Relaxed structures from a DFT study of the aqueous cleavage of the P-O bond of [PH(O)2-OCH2CH3]⁻ by acid hydrolysis with H3O⁺; 3 further explicit waters

They can include metastable forms and fragments. Learned potentials proposed many of the starting structures.

The reactants' complex (2 C, 15 H, 7 O and 1 P atoms, singlet), relaxed in B3LYP-D4 in a continuum of water:
25
pbc="F F F"
C -2.496 2.076 0.662
C -1.03 1.823 0.933
O -0.419 1.258 -0.259
P 1.195 1.318 -0.443
O 1.486 0.649 -1.757
O 1.868 0.803 0.801
O -1.643 -1.142 -0.936
O 2.053 -1.938 -1.924
O 1.055 -1.465 1.921
O 0.311 -2.653 -0.207
H -2.628 2.796 -0.16
H -3.017 1.142 0.401
H -2.968 2.491 1.566
H -0.507 2.759 1.186
H -0.887 1.112 1.761
H 1.432 2.696 -0.544
H -1.804 -1.182 -1.891
H -1.256 -0.251 -0.774
H -0.502 -2.107 -0.511
H 1.908 -0.948 -1.874
H 2.969 -2.085 -1.641
H 1.813 -1.886 2.355
H 1.398 -0.603 1.545
H 1.053 -2.435 -0.894
H 0.618 -2.228 0.685

The products' complex (2 C, 15 H, 7 O and 1 P atoms, singlet), relaxed in B3LYP-D4 in a continuum of water:
25
pbc="F F F"
C -1.54 -1.326 2.536
C -0.627 -0.205 2.071
O -1.137 0.449 0.895
P 1.681 2.062 -0.546
O 2.347 0.842 0.005
O 1.508 2.056 -2.108
O -0.408 0.695 -3.133
O -0.832 -1.19 -1.234
O 1.729 -1.717 -0.65
O 0.292 2.379 0.109
H -1.63 -2.106 1.762
H -2.547 -0.946 2.769
H -1.127 -1.793 3.444
H -0.54 0.578 2.839
H 0.387 -0.586 1.862
H 2.427 3.218 -0.337
H 0.735 1.505 -2.508
H -1.201 1.247 -3.211
H -0.644 -0.019 -2.485
H -1.367 -1.982 -1.391
H 0.092 -1.506 -1.028
H 1.985 -0.794 -0.393
H 1.838 -2.243 0.156
H -1.133 -0.192 0.138
H -0.286 1.575 0.437

A reactant or product on its own (2 C, 6 H, 3 O and 1 P atoms, charge -1, singlet), relaxed in B3LYP-D4 in a continuum of water:
12
pbc="F F F"
C -0.175 1.719 -0.785
C -0.513 0.439 -0.05
O 0.705 -0.298 0.19
P 0.641 -1.819 0.757
O -0.279 -1.889 1.944
O 2.067 -2.263 0.904
H 0.297 1.505 -1.757
H 0.512 2.343 -0.191
H -1.095 2.297 -0.967
H -1.202 -0.186 -0.644
H -0.997 0.652 0.917
H 0.039 -2.501 -0.317

A reactant or product on its own (2 C, 6 H and 1 O atoms, singlet), relaxed in B3LYP-D4 in a continuum of water:
9
pbc="F F F"
C -0.789 -0.368 0.314
C 0.646 -0.13 -0.126
O 0.778 0.992 -1.01
H -0.841 -1.249 0.974
H -1.446 -0.546 -0.553
H -1.178 0.499 0.874
H 1.301 0.008 0.753
H 1.028 -0.997 -0.688
H 0.499 1.791 -0.537
